Relaxed crystal structures

CeNiAsN (P4/nmm), relaxed in r2SCAN:
{"group": "P4/nmm", "origin": 2, "cell": {"a": 4.009, "c": 8.113}, "sites": [["Ce", "2c", 0.25, 0.25, 0.365], ["Ni", "2a", 0.75, 0.25, 0], ["As", "2c", 0.25, 0.25, 0.8554], ["N", "2b", 0.75, 0.25, 0.5]]}

TiCoAs2 (P-3m1), relaxed in r2SCAN:
{"group": "P-3m1", "cell": {"a": 3.612, "c": 5.535}, "sites": [["Ti", "1a", 0, 0, 0], ["Co", "1b", 0, 0, 0.5], ["As", "2d", "1/3", "2/3", 0.2841]]}

Cr3As (Pm-3n), relaxed in r2SCAN:
{"group": "Pm-3n", "cell": {"a": 4.717}, "sites": [["As", "2a", 0, 0, 0], ["Cr", "6c", 0.25, 0, 0.5]]}

Ni3Be3As2 (R-3m), relaxed in r2SCAN:
{"group": "R-3m", "cell": {"a": 3.697, "c": 22.757}, "sites": [["Be", "3a", 0, 0, 0], ["Be", "6c", 0, 0, 0.3981], ["Ni", "6c", 0, 0, 0.3026], ["Ni", "3b", 0, 0, 0.5], ["As", "6c", 0, 0, 0.1099]]}

LaNiAsN (P4/nmm), relaxed in r2SCAN:
{"group": "P4/nmm", "origin": 2, "cell": {"a": 3.898, "c": 8.399}, "sites": [["La", "2c", 0.25, 0.25, 0.6608], ["Ni", "2a", 0.75, 0.25, 0], ["As", "2c", 0.25, 0.25, 0.1468], ["N", "2c", 0.25, 0.25, 0.3737]]}

SrCuAsN (P4/nmm), relaxed in r2SCAN:
{"group": "P4/nmm", "origin": 2, "cell": {"a": 3.941, "c": 8.797}, "sites": [["Sr", "2c", 0.25, 0.25, 0.6475], ["Cu", "2a", 0.75, 0.25, 0], ["As", "2c", 0.25, 0.25, 0.1575], ["N", "2c", 0.25, 0.25, 0.3634]]}

V4CuAsN2 (P-6m2), relaxed in PBE:
{"group": "P-6m2", "cell": {"a": 2.986, "c": 12.004}, "sites": [["As", "1e", "2/3", "1/3", 0], ["V", "2h", "1/3", "2/3", 0.157], ["N", "2g", 0, 0, 0.2469], ["V", "2i", "2/3", "1/3", 0.3293], ["Cu", "1d", "1/3", "2/3", 0.5]]}

Cu3Be4As (Im-3m), relaxed in r2SCAN:
{"group": "Im-3m", "cell": {"a": 5.507}, "sites": [["As", "2a", 0, 0, 0], ["Cu", "6b", 0, 0.5, 0.5], ["Be", "8c", 0.25, 0.25, 0.25]]}
